Relaxed surfaces of BiSb2Te3 (P-3m1)

Miller indices refer to the conventional cell with roughly a = 4.3 Å, c = 23.3 Å. A slab's termination, or an adsorbate's site, needn't be the most stable one. Unless it was free, the lattice is the bulk crystal's, which may come from another functional.

A (0001) slab (2 Bi, 4 Sb and 6 Te atoms), relaxed in LDA:
12
Lattice="4.3026 0 0 -2.1513 3.7262 0 0 0 35.279" pbc="T T F"
Te 0 2.484 7.228
Bi 0 0 8.941
Te 2.151 1.242 10.977
Sb 0 2.484 12.883
Te 0 0 14.555
Sb 2.151 1.242 16.881
Sb 0 2.484 18.398
Te 0 0 20.724
Sb 2.151 1.242 22.396
Te 0 2.484 24.302
Bi 0 0 26.338
Te 2.151 1.242 28.051

A (10-10) slab (6 Bi, 12 Sb and 18 Te atoms), relaxed in LDA:
36
Lattice="4.3026 0 0 0 23.3425 0 0 0 28.1227" pbc="T T F"
Te 0 22.076 7.239
Bi 2.151 20.561 8.433
Te 2.151 8.801 8.521
Sb 0 7.279 9.63
Te 0 18.289 9.781
Sb 0 12.877 10.021
Sb 2.151 16.54 10.938
Te 2.151 5.176 11.01
Sb 2.151 11.181 10.954
Te 2.151 22.101 10.954
Bi 0 20.322 12.121
Te 0 8.725 12.157
Te 0 14.74 12.176
Bi 0 3.158 12.258
Sb 2.151 6.935 13.236
Te 2.151 1.377 13.418
Sb 2.151 12.476 13.539
Te 2.151 18.272 13.451
Sb 0 10.866 14.583
Te 0 5.071 14.672
Te 0 21.966 14.704
Sb 0 16.408 14.886
Te 2.151 8.603 15.947
Bi 2.151 20.185 15.865
Bi 2.151 3.021 16.001
Te 2.151 14.617 15.966
Te 0 18.166 17.113
Te 0 1.242 17.169
Sb 0 6.802 17.185
Sb 0 12.162 17.168
Sb 2.151 10.465 18.102
Te 2.151 5.053 18.342
Sb 2.151 16.063 18.492
Te 0 14.542 19.602
Bi 0 2.782 19.689
Te 2.151 1.267 20.883

A (10-10) slab (6 Bi, 12 Sb and 18 Te atoms), relaxed in LDA:
36
Lattice="4.3026 0 0 0 23.3425 0 0 0 28.1227" pbc="T T F"
Te 0 22.078 7.207
Bi 2.151 20.545 8.388
Te 2.151 8.915 8.803
Sb 0 7.221 9.816
Sb 0 12.569 9.785
Te 0 18.316 9.771
Sb 2.151 16.508 10.874
Te 2.151 22.131 10.883
Sb 2.151 11.021 10.952
Te 2.151 5.302 11.227
Te 0 14.547 11.863
Bi 0 20.385 12.071
Bi 0 3.145 12.309
Te 0 8.713 12.347
Te 2.151 1.333 13.423
Te 2.151 18.305 13.39
Sb 2.151 12.478 13.548
Sb 2.151 6.971 13.552
Sb 0 10.865 14.574
Sb 0 16.372 14.571
Te 0 5.037 14.732
Te 0 22.009 14.7
Te 2.151 14.63 15.775
Bi 2.151 20.197 15.814
Bi 2.151 2.958 16.051
Te 2.151 8.796 16.26
Te 0 18.041 16.895
Te 0 1.211 17.24
Sb 0 6.835 17.248
Sb 0 12.322 17.171
Sb 2.151 10.773 18.338
Sb 2.151 16.121 18.307
Te 2.151 5.026 18.351
Te 0 14.428 19.32
Bi 0 2.798 19.735
Te 2.151 1.265 20.915

A (10-12) slab (6 Bi, 12 Sb and 18 Te atoms), relaxed in LDA:
36
Lattice="4.3026 0 0 0 24.5033 0 0 0 24.5996" pbc="T T F"
Te 2.151 3.054 7.309
Sb 0 14.753 7.451
Bi 0 0.892 7.839
Te 2.151 12.936 7.933
Te 2.151 23.258 8.582
Sb 0 10.513 8.884
Te 0 20.521 8.985
Sb 2.151 8.615 9.246
Te 0 6.035 9.483
Bi 2.151 18.61 9.618
Sb 2.151 4.111 9.913
Te 0 15.9 10.071
Te 0 1.781 10.722
Sb 2.151 13.852 10.941
Bi 2.151 24.005 11.4
Te 0 11.789 11.459
Sb 2.151 9.241 12.075
Te 0 21.931 12.083
Sb 0 7.329 12.524
Te 2.151 19.143 12.517
Te 2.151 4.781 13.14
Bi 0 17.069 13.199
Sb 0 2.718 13.659
Te 2.151 14.789 13.878
Te 2.151 0.67 14.529
Sb 0 12.459 14.687
Bi 0 22.464 14.981
Te 2.151 10.535 15.116
Sb 0 7.955 15.354
Te 2.151 20.552 15.615
Sb 2.151 6.058 15.716
Te 0 17.816 16.018
Te 0 3.635 16.667
Bi 2.151 15.679 16.761
Sb 2.151 1.817 17.149
Te 0 13.516 17.29

A (10-12) slab (6 Bi, 12 Sb and 18 Te atoms), relaxed in LDA:
36
Lattice="4.3026 0 0 0 24.5033 0 0 0 24.5996" pbc="T T F"
Te 2.151 3.013 7.233
Sb 0 14.759 7.5
Bi 0 0.854 7.775
Te 2.151 12.933 8.001
Te 2.151 23.225 8.547
Sb 0 10.542 8.946
Te 0 20.494 8.96
Sb 2.151 8.64 9.313
Te 0 6.021 9.352
Bi 2.151 18.599 9.63
Sb 2.151 4.112 9.815
Te 0 15.892 10.123
Te 0 1.768 10.639
Sb 2.151 13.86 11.02
Bi 2.151 24.001 11.354
Te 0 11.798 11.535
Sb 2.151 9.247 12.136
Te 0 21.94 12.077
Sb 0 7.323 12.464
Te 2.151 19.134 12.523
Te 2.151 4.773 13.064
Bi 0 17.073 13.245
Sb 0 2.711 13.58
Te 2.151 14.802 13.961
Te 2.151 0.678 14.477
Sb 0 12.459 14.785
Bi 0 22.475 14.969
Te 2.151 10.549 15.248
Sb 0 7.931 15.287
Te 2.151 20.58 15.64
Sb 2.151 6.029 15.654
Te 0 17.849 16.053
Te 0 3.637 16.598
Bi 2.151 15.716 16.824
Sb 2.151 1.812 17.099
Te 0 13.557 17.366

A (10-11) slab (6 Bi, 12 Sb and 18 Te atoms), relaxed in LDA:
36
Lattice="4.3026 0 0 2.1513 23.6381 0 0 0 26.4618" pbc="T T F"
Te 4.298 8.723 7.384
Te 2.144 22.033 8.08
Sb 2.146 7.007 8.197
Bi 4.296 20.325 9.041
Te 4.3 4.752 9.27
Sb 2.151 12.404 9.343
Te 2.145 17.88 9.975
Bi 2.15 2.546 10.132
Sb 4.303 10.617 10.084
Sb 4.297 15.951 10.837
Te 2.15 8.021 10.93
Te 4.304 0.613 10.996
Te 2.148 13.96 11.727
Sb 4.304 6.103 11.761
Te 4.299 21.439 11.782
Bi 2.148 19.485 12.648
Te 2.153 4.037 12.846
Sb 4.303 11.521 12.848
Sb 2.151 9.768 13.614
Te 4.301 17.251 13.616
Bi 4.306 1.804 13.813
Te 4.306 7.329 14.734
Sb 2.15 15.185 14.701
Te 4.307 23.487 14.68
Te 4.304 13.268 15.532
Te 2.15 20.676 15.465
Sb 2.157 5.337 15.625
Bi 4.304 18.743 16.329
Sb 2.151 10.671 16.378
Te 4.308 3.408 16.487
Sb 4.303 8.885 17.119
Te 2.154 16.536 17.192
Bi 2.158 0.963 17.421
Sb 4.308 14.282 18.265
Te 2.159 22.894 18.382
Te 2.156 12.565 19.078

A (10-11) slab (6 Bi, 12 Sb and 18 Te atoms), relaxed in LDA:
36
Lattice="4.3026 0 0 2.1513 23.6381 0 0 0 26.4618" pbc="T T F"
Te 4.302 8.774 7.588
Te 2.152 22.022 8.08
Sb 2.151 6.941 8.316
Bi 4.303 20.314 9.045
Sb 2.151 12.222 9.14
Te 4.302 4.841 9.425
Sb 4.303 10.51 10.048
Te 2.152 17.882 9.985
Bi 2.151 2.564 10.156
Sb 4.303 15.923 10.815
Te 4.302 0.605 10.976
Te 2.151 8.021 11.064
Te 2.152 13.836 11.516
Te 4.303 21.467 11.779
Sb 4.302 6.128 11.99
Bi 2.152 19.512 12.643
Te 2.151 4.03 12.873
Sb 4.303 11.523 12.854
Sb 2.151 9.765 13.608
Te 4.303 17.259 13.589
Bi 4.302 1.777 13.819
Sb 2.152 15.16 14.472
Te 4.302 23.46 14.683
Te 4.302 7.452 14.946
Te 4.303 13.268 15.398
Te 2.152 20.684 15.486
Sb 2.151 5.365 15.647
Bi 4.303 18.725 16.306
Sb 2.151 10.779 16.414
Te 4.302 3.406 16.477
Te 2.152 16.447 17.036
Sb 4.303 9.067 17.322
Bi 2.151 0.975 17.417
Sb 4.303 14.348 18.146
Te 2.151 22.905 18.382
Te 2.152 12.514 18.874

A (20-21) slab (12 Bi, 24 Sb and 36 Te atoms), relaxed in LDA:
72
Lattice="4.3026 0 0 2.1513 46.8336 0 0 0 28.2801" pbc="T T F"
Te 4.303 21.709 7.232
Te 2.152 8.66 7.771
Bi 2.151 20.109 8.316
Sb 4.303 6.993 8.694
Te 4.303 45.233 9.043
Te 2.153 31.607 9.147
Sb 4.303 12.359 9.457
Te 4.303 17.807 9.587
Te 2.152 4.816 9.883
Sb 4.304 29.997 10.134
Bi 2.151 43.577 10.098
Sb 2.152 10.643 10.356
Sb 2.152 15.984 10.619
Sb 4.303 35.59 10.819
Bi 4.303 2.662 10.853
Te 2.151 21.518 10.912
Te 4.303 41.187 11.165
Te 4.303 8.169 11.366
Te 2.153 27.835 11.424
Te 4.303 14.089 11.703
Sb 2.152 33.848 11.657
Te 2.152 0.755 11.792
Bi 4.302 19.706 12.025
Sb 2.151 39.292 12.124
Sb 2.152 6.308 12.307
Bi 4.304 25.716 12.512
Te 4.303 31.285 12.74
Te 2.151 44.853 12.765
Sb 2.151 11.785 13.032
Te 4.303 37.328 13.093
Te 2.151 17.57 13.241
Te 4.303 4.295 13.476
Te 2.152 23.87 13.562
Sb 2.152 29.435 13.748
Bi 4.302 42.943 13.736
Sb 4.302 10.099 13.941
Sb 2.151 34.955 14.339
Bi 2.152 2.112 14.544
Sb 4.302 15.62 14.532
Te 4.302 21.185 14.718
Te 2.151 40.759 14.804
Te 4.303 27.485 15.039
Te 2.151 7.726 15.187
Sb 4.303 33.27 15.249
Te 4.303 0.202 15.516
Te 2.15 13.77 15.541
Bi 2.15 19.339 15.768
Sb 4.302 38.747 15.973
Sb 4.303 5.763 16.156
Bi 2.152 25.349 16.255
Te 4.302 44.3 16.488
Sb 4.302 11.207 16.623
Te 2.151 30.966 16.577
Te 4.301 17.219 16.856
Te 2.151 36.886 16.914
Te 2.151 3.868 17.115
Te 4.303 23.537 17.369
Bi 2.151 42.393 17.427
Sb 2.151 9.465 17.461
Sb 4.302 29.071 17.661
Sb 4.302 34.412 17.924
Sb 2.15 15.058 18.146
Bi 4.303 1.478 18.183
Te 4.301 40.239 18.397
Te 2.151 27.247 18.693
Sb 2.151 32.695 18.824
Te 4.301 13.448 19.134
Te 4.303 46.655 19.237
Sb 2.15 38.062 19.586
Bi 4.303 24.946 19.964
Te 4.302 36.394 20.509
Te 2.151 23.346 21.048

A (20-21) slab (12 Bi, 24 Sb and 36 Te atoms), relaxed in LDA:
72
Lattice="4.3026 0 0 2.1513 46.8336 0 0 0 28.2801" pbc="T T F"
Te 4.301 21.79 7.232
Te 2.151 8.628 7.821
Bi 2.15 20.163 8.28
Sb 4.302 6.855 8.685
Te 4.303 45.153 9.038
Sb 4.302 12.159 9.105
Te 4.301 17.841 9.501
Te 2.152 31.791 9.525
Te 2.152 4.844 9.948
Sb 2.151 10.531 10.147
Bi 2.152 43.512 10.113
Sb 4.303 30.022 10.402
Sb 2.15 15.968 10.484
Bi 4.302 2.63 10.841
Sb 4.304 35.376 10.776
Te 2.15 21.555 10.889
Te 4.303 41.14 11.207
Te 4.302 8.131 11.343
Te 4.302 13.951 11.342
Te 2.153 28.002 11.668
Te 2.151 0.725 11.784
Sb 2.153 33.743 11.82
Bi 4.301 19.729 11.952
Sb 2.152 39.232 12.164
Sb 2.151 6.315 12.409
Bi 4.303 25.776 12.595
Te 2.151 44.846 12.761
Sb 2.15 11.76 12.861
Te 4.304 31.327 13.034
Te 4.304 37.196 13.004
Te 2.149 17.565 13.125
Te 4.303 4.29 13.444
Te 2.152 23.898 13.594
Bi 4.302 42.95 13.745
Sb 4.302 10.067 13.752
Sb 2.153 29.503 14.104
Sb 4.301 15.552 14.176
Bi 2.152 2.104 14.535
Sb 2.152 34.988 14.528
Te 4.302 21.157 14.686
Te 2.151 40.764 14.836
Te 2.15 13.728 15.246
Te 4.305 27.489 15.156
Te 2.15 7.859 15.276
Sb 4.304 33.295 15.419
Te 4.303 0.209 15.519
Bi 2.151 19.279 15.685
Sb 4.303 38.74 15.871
Sb 4.302 5.823 16.116
Bi 2.153 25.326 16.328
Sb 4.301 11.312 16.46
Te 4.303 44.33 16.497
Te 4.301 17.053 16.612
Te 2.152 31.104 16.938
Te 2.152 36.924 16.937
Te 2.151 3.915 17.073
Te 4.304 23.5 17.391
Bi 2.152 42.425 17.439
Sb 2.15 9.679 17.504
Sb 4.304 29.087 17.796
Sb 2.151 15.033 17.878
Sb 4.303 34.524 18.134
Bi 4.302 1.543 18.167
Te 4.302 40.211 18.332
Te 4.302 13.264 18.755
Te 2.152 27.214 18.78
Sb 2.152 32.895 19.175
Te 4.302 46.735 19.242
Sb 2.152 38.2 19.595
Bi 4.304 24.892 20
Te 4.303 36.426 20.459
Te 2.153 23.265 21.048

A (21-33) slab (16 Bi, 32 Sb and 48 Te atoms), relaxed in LDA with the first 36 atoms held:
96
Lattice="11.3837 0 0 0.8131 23.7218 0 0 0 25.5343" pbc="T T F"
Te 9.757 6.974 10.837
Sb 7.318 9.314 10.784
Sb 0.813 5.244 11.001
Te 3.252 3.284 11.123
Bi 5.692 1.206 11.224
Te 11.384 20.557 11.388
Te 8.944 23.124 11.375
Bi 2.439 18.754 11.538
Te 4.879 16.676 11.639
Sb 7.318 14.715 11.761
Te 9.757 12.985 11.925
Sb 0.813 10.645 11.979
Te 5.692 6.723 12.223
Sb 3.252 9.063 12.17
Sb 8.131 4.993 12.387
Te 10.571 3.033 12.509
Bi 1.626 0.955 12.61
Te 7.318 20.306 12.773
Te 4.879 22.873 12.761
Bi 9.757 18.503 12.924
Te 0.813 16.425 13.025
Sb 3.252 14.465 13.147
Te 5.692 12.735 13.311
Sb 8.131 10.394 13.365
Te 1.626 6.472 13.609
Sb 10.571 8.812 13.555
Sb 4.066 4.742 13.773
Te 6.505 2.782 13.895
Bi 8.944 0.704 13.996
Te 0.813 22.622 14.147
Te 3.252 20.055 14.159
Bi 5.692 18.252 14.31
Te 8.131 16.174 14.411
Sb 10.571 14.214 14.533
Te 1.626 12.484 14.697
Sb 4.066 10.143 14.751
Te 12.09 21.331 7.236
Te 5.658 17.537 7.48
Bi 3.038 19.552 7.576
Sb 8.119 15.394 7.749
Te 10.547 13.791 7.827
Te 6.507 7.483 8.162
Sb 1.652 11.486 8.151
Sb 3.793 9.606 8.308
Sb 8.803 5.688 8.41
Te 11.439 3.905 8.535
Te 8.042 21.175 8.541
Te 4.965 0.127 8.626
Bi 2.499 1.698 8.565
Te 1.595 17.312 8.739
Bi 10.453 19.541 8.764
Sb 4.168 15.646 8.972
Te 6.45 13.587 9.076
Te 2.393 7.278 9.311
Sb 11.302 9.654 9.452
Sb 8.967 11.362 9.491
Sb 4.853 5.735 9.603
Te 7.348 3.674 9.723
Bi 9.853 1.722 9.898
Bi 6.535 19.122 9.978
Te 4.039 20.877 10.003
Te 1.665 23.477 9.978
Te 8.885 16.845 10.16
Sb 11.385 14.858 10.265
Te 2.431 13.2 10.401
Sb 4.871 10.867 10.612
Sb 6.513 8.59 14.922
Te 8.953 6.257 15.133
Sb 11.382 4.599 15.269
Te 2.498 2.613 15.375
Te 8.158 22.302 15.532
Bi 4.848 0.335 15.557
Bi 1.531 17.735 15.636
Te 10.532 19.703 15.556
Te 4.035 15.784 15.811
Sb 6.53 13.723 15.932
Sb 2.416 8.096 16.044
Sb 11.466 9.803 16.082
Te 8.991 12.179 16.223
Te 4.933 5.871 16.458
Sb 7.216 3.812 16.562
Te 9.788 2.146 16.795
Bi 1.744 23.639 16.77
Te 6.418 19.331 16.908
Te 11.328 15.552 17
Bi 8.884 17.759 16.969
Te 4.155 22.004 16.993
Sb 2.581 13.77 17.124
Sb 7.591 9.852 17.226
Sb 9.731 7.971 17.383
Te 4.877 11.974 17.373
Te 0.837 5.666 17.707
Sb 3.264 4.064 17.785
Bi 9.159 23.627 17.959
Te 5.726 1.921 18.055
Te 11.491 21.849 18.298

A (21-33) slab (16 Bi, 32 Sb and 48 Te atoms), relaxed in LDA with the first 36 atoms held:
96
Lattice="11.3837 0 0 0.8131 23.7218 0 0 0 25.5343" pbc="T T F"
Te 9.757 6.974 10.837
Sb 7.318 9.314 10.784
Sb 0.813 5.244 11.001
Te 3.252 3.284 11.123
Bi 5.692 1.206 11.224
Te 11.384 20.557 11.388
Te 8.944 23.124 11.375
Bi 2.439 18.754 11.538
Te 4.879 16.676 11.639
Sb 7.318 14.715 11.761
Te 9.757 12.985 11.925
Sb 0.813 10.645 11.979
Te 5.692 6.723 12.223
Sb 3.252 9.063 12.17
Sb 8.131 4.993 12.387
Te 10.571 3.033 12.509
Bi 1.626 0.955 12.61
Te 7.318 20.306 12.773
Te 4.879 22.873 12.761
Bi 9.757 18.503 12.924
Te 0.813 16.425 13.025
Sb 3.252 14.465 13.147
Te 5.692 12.735 13.311
Sb 8.131 10.394 13.365
Te 1.626 6.472 13.609
Sb 10.571 8.812 13.555
Sb 4.066 4.742 13.773
Te 6.505 2.782 13.895
Bi 8.944 0.704 13.996
Te 0.813 22.622 14.147
Te 3.252 20.055 14.159
Bi 5.692 18.252 14.31
Te 8.131 16.174 14.411
Sb 10.571 14.214 14.533
Te 1.626 12.484 14.697
Sb 4.066 10.143 14.751
Te 12.096 21.342 7.244
Te 5.662 17.543 7.481
Bi 3.049 19.566 7.57
Te 10.541 13.802 7.832
Sb 8.126 15.407 7.769
Sb 1.649 11.496 8.13
Te 6.52 7.5 8.19
Sb 3.818 9.651 8.276
Sb 8.801 5.691 8.417
Te 11.447 3.908 8.542
Te 4.972 0.157 8.619
Bi 2.489 1.705 8.58
Te 8.041 21.179 8.551
Te 1.603 17.327 8.757
Bi 10.453 19.548 8.76
Sb 4.17 15.66 8.977
Te 6.45 13.593 9.097
Te 2.415 7.338 9.365
Sb 11.308 9.675 9.451
Sb 8.969 11.372 9.497
Sb 4.841 5.758 9.61
Te 7.351 3.677 9.738
Bi 9.843 1.719 9.908
Bi 6.535 19.128 9.982
Te 4.046 20.867 10.004
Te 1.65 23.481 9.989
Te 8.894 16.851 10.171
Sb 11.404 14.864 10.269
Te 2.428 13.202 10.388
Sb 4.87 10.859 10.614
Sb 6.513 8.599 14.92
Te 8.955 6.256 15.146
Sb 11.363 4.594 15.266
Te 2.489 2.606 15.363
Te 10.547 19.698 15.545
Te 8.151 22.312 15.53
Bi 4.849 0.33 15.553
Bi 1.541 17.739 15.627
Te 4.033 15.78 15.796
Sb 6.543 13.7 15.924
Sb 2.414 8.086 16.037
Sb 11.46 9.783 16.083
Te 8.969 12.119 16.17
Te 4.934 5.865 16.437
Sb 7.214 3.797 16.557
Te 9.781 2.131 16.777
Bi 1.744 23.631 16.774
Te 6.412 19.3 16.915
Te 11.32 15.549 16.992
Bi 8.895 17.752 16.954
Te 4.156 22 16.983
Sb 2.583 13.767 17.117
Sb 7.566 9.806 17.258
Te 4.864 11.958 17.344
Sb 9.735 7.961 17.405
Te 0.843 5.655 17.702
Sb 3.258 4.05 17.765
Bi 9.148 23.614 17.964
Te 5.721 1.914 18.053
Te 11.484 21.838 18.29

A (10-13) slab (16 Bi, 32 Sb and 48 Te atoms), relaxed in LDA with the first 36 atoms held:
96
Lattice="8.6053 0 0 2.1513 25.8812 0 0 0 27.9028" pbc="T T F"
Te 4.303 23.264 11.497
Te 8.605 23.264 11.497
Bi 4.303 18.339 11.893
Bi 8.605 18.339 11.893
Te 2.151 15.974 12.138
Te 6.454 15.974 12.138
Sb 4.303 13.718 12.434
Sb 8.605 13.718 12.434
Te 2.151 11.672 12.832
Te 6.454 11.672 12.832
Sb 4.303 9.067 12.962
Sb 8.605 9.067 12.962
Sb 2.151 7.158 13.424
Sb 6.454 7.158 13.424
Te 4.303 4.553 13.554
Te 8.605 4.553 13.554
Sb 2.151 2.507 13.951
Sb 6.454 2.507 13.951
Te 4.303 0.251 14.248
Te 8.605 0.251 14.248
Bi 4.303 23.767 14.493
Bi 8.605 23.767 14.493
Te 4.303 18.842 14.888
Te 8.605 18.842 14.888
Te 2.151 21.654 14.858
Te 6.454 21.654 14.858
Bi 2.151 16.729 15.254
Bi 6.454 16.729 15.254
Te 4.303 14.365 15.498
Te 8.605 14.365 15.498
Sb 2.151 12.108 15.795
Sb 6.454 12.108 15.795
Te 4.303 10.063 16.193
Te 8.605 10.063 16.193
Sb 2.151 7.458 16.322
Sb 6.454 7.458 16.322
Sb 2.15 5.345 7.409
Te 4.315 3.592 7.552
Te 8.592 3.59 7.552
Bi 2.151 1.295 7.941
Bi 6.454 1.032 7.953
Te 4.302 22.172 8.134
Te 8.605 22.201 8.194
Te 2.19 24.957 8.162
Te 6.415 24.957 8.162
Bi 2.148 20.216 8.647
Bi 6.457 20.219 8.646
Te 4.302 17.706 8.802
Te 8.605 17.702 8.806
Sb 2.152 15.588 9.25
Sb 6.453 15.58 9.251
Te 4.302 13.453 9.548
Te 8.605 13.457 9.544
Sb 2.151 10.868 9.944
Sb 6.454 10.875 9.938
Sb 4.308 8.943 10.128
Sb 8.599 8.944 10.128
Te 2.151 6.192 10.194
Te 6.454 6.228 10.23
Sb 4.397 4.23 10.547
Sb 8.512 4.23 10.548
Te 6.454 1.871 10.849
Te 2.151 1.869 10.873
Bi 2.194 25.365 11.192
Bi 6.412 25.365 11.192
Te 2.153 20.483 11.589
Te 6.453 20.482 11.589
Sb 4.32 5.544 16.676
Sb 8.588 5.544 16.676
Te 6.455 2.894 17.015
Te 2.152 2.901 17.059
Sb 0.071 0.736 17.389
Sb 4.233 0.736 17.389
Te 4.303 24.434 17.572
Te 8.606 24.443 17.72
Bi 2.173 21.819 17.815
Bi 6.433 21.819 17.815
Te 2.148 17.078 18.194
Te 6.459 17.079 18.192
Te 4.303 19.833 18.206
Te 8.605 19.867 18.216
Bi 4.303 14.916 18.501
Bi 8.606 14.91 18.505
Te 2.153 12.663 18.683
Te 6.453 12.656 18.686
Sb 4.3 10.253 19.083
Sb 8.607 10.254 19.082
Te 2.151 8.334 19.448
Sb 4.332 5.724 19.522
Sb 8.576 5.723 19.522
Te 6.454 8.37 19.483
Sb 6.454 3.766 19.788
Sb 2.152 3.883 19.829
Te 4.245 1.181 20.214
Te 8.663 1.184 20.213
Sb 8.606 25.363 20.431

A (11-23) slab (12 Bi, 24 Sb and 36 Te atoms), relaxed in LDA:
72
Lattice="7.4524 0 0 3.7262 24.2183 0 0 0 27.3465" pbc="T T F"
Te 7.515 14.275 7.281
Te 2.586 0.235 7.795
Sb 5.177 15.69 7.836
Te 9.94 17.67 8.143
Bi 7.609 1.712 8.269
Sb 8.545 9.558 8.657
Te 4.95 3.728 8.878
Bi 7.333 19.531 8.877
Sb 6.399 11.402 9.011
Te 4.951 21.293 9.079
Te 3.745 13.629 9.162
Sb 2.336 5.43 9.451
Sb 8.846 15.407 9.537
Te 7.366 7.096 9.671
Te 10.041 23.825 9.804
Bi 3.826 1.247 10.211
Te 6.234 17.094 10.235
Sb 4.975 9.322 10.444
Bi 3.684 19.094 10.53
Te 1.212 3.16 10.821
Sb 2.502 10.757 10.828
Te 8.648 20.713 11.189
Sb 5.992 4.88 11.293
Te 7.451 12.957 11.271
Te 3.595 6.51 11.823
Sb 4.997 14.52 11.814
Te 6.178 23.105 11.859
Te 9.972 16.503 12.298
Bi 7.446 0.5 12.536
Sb 8.672 8.752 12.476
Sb 6.225 10.261 12.85
Bi 7.515 18.501 13.009
Te 4.972 2.593 13.065
Te 4.996 20.169 13.311
Te 3.778 12.473 13.449
Sb 2.336 4.318 13.505
Sb 8.842 14.167 13.842
Te 7.401 6.012 13.898
Te 9.909 22.535 14.036
Te 6.207 15.893 14.281
Bi 7.389 24.203 14.337
Sb 4.954 8.224 14.497
Bi 3.732 17.986 14.81
Sb 2.506 9.733 14.871
Te 1.207 1.983 15.048
Sb 6.181 3.965 15.532
Te 7.583 11.975 15.523
Te 8.727 19.599 15.488
Te 3.728 5.529 16.075
Sb 5.187 13.606 16.053
Te 6.257 21.991 16.158
Sb 1.224 7.728 16.519
Te 2.515 15.325 16.526
Bi 3.768 23.61 16.817
Sb 6.204 9.163 16.902
Te 4.945 1.391 17.111
Bi 7.353 17.238 17.136
Te 4.864 18.879 17.542
Te 3.813 11.39 17.676
Sb 2.332 3.078 17.809
Sb 8.843 13.055 17.895
Te 7.434 4.856 18.185
Sb 4.779 7.083 18.335
Te 9.954 21.41 18.268
Te 6.229 14.758 18.469
Bi 7.572 23.173 18.47
Sb 2.633 8.928 18.69
Bi 3.569 16.773 19.078
Te 1.239 0.815 19.204
Sb 6.001 2.796 19.511
Te 8.593 18.251 19.552
Te 3.663 4.21 20.066

A (11-23) slab (12 Bi, 24 Sb and 36 Te atoms), relaxed in LDA:
72
Lattice="7.4524 0 0 3.7262 24.2183 0 0 0 27.3465" pbc="T T F"
Te 7.555 14.281 7.339
Te 2.553 0.198 7.761
Sb 5.226 15.741 7.897
Te 9.968 17.677 8.166
Bi 7.56 1.667 8.278
Sb 8.594 9.612 8.669
Te 4.951 3.711 8.824
Bi 7.354 19.58 8.847
Sb 6.454 11.446 9.072
Te 4.94 21.274 9.09
Te 3.797 13.661 9.222
Sb 2.375 5.572 9.431
Sb 8.888 15.432 9.576
Te 7.395 7.146 9.695
Te 9.992 23.755 9.778
Bi 3.797 1.229 10.154
Te 6.266 17.119 10.263
Sb 4.99 9.346 10.448
Bi 3.685 19.089 10.575
Te 1.212 3.183 10.725
Sb 2.523 10.782 10.873
Sb 6.005 4.847 11.229
Te 8.637 20.704 11.188
Te 7.501 12.988 11.343
Te 3.634 6.532 11.796
Te 6.164 23.084 11.835
Sb 5.04 14.588 11.873
Te 2.552 16.5 12.362
Bi 7.443 0.522 12.455
Sb 8.678 8.74 12.476
Sb 6.235 10.255 12.856
Te 4.939 2.575 13.007
Bi 7.511 18.508 13.057
Te 4.989 20.149 13.348
Sb 2.297 4.329 13.455
Te 3.796 12.481 13.485
Te 7.383 6.004 13.862
Sb 8.881 14.157 13.892
Te 9.916 22.554 13.999
Te 6.24 15.911 14.339
Bi 7.394 24.195 14.29
Sb 4.944 8.23 14.49
Sb 2.501 9.745 14.87
Bi 3.736 17.963 14.892
Te 1.174 1.985 14.985
Sb 6.139 3.897 15.473
Te 8.741 19.62 15.512
Te 7.545 11.953 15.551
Te 3.678 5.497 16.003
Sb 5.174 13.638 16.117
Te 6.268 21.999 16.158
Sb 1.203 7.703 16.474
Te 2.514 15.303 16.622
Bi 3.767 23.614 16.771
Sb 6.188 9.14 16.899
Te 4.913 1.367 17.084
Bi 7.382 17.256 17.193
Te 4.913 18.948 17.569
Te 3.783 11.34 17.652
Sb 2.291 3.054 17.77
Sb 8.804 12.913 17.916
Te 7.381 4.824 18.124
Sb 4.724 7.04 18.275
Te 9.964 21.429 18.256
Te 6.228 14.774 18.522
Bi 7.551 23.124 18.5
Sb 2.584 8.873 18.678
Bi 3.619 16.819 19.069
Te 1.21 0.808 19.18
Sb 5.953 2.744 19.45
Te 8.625 18.288 19.586
Te 3.624 4.204 20.008
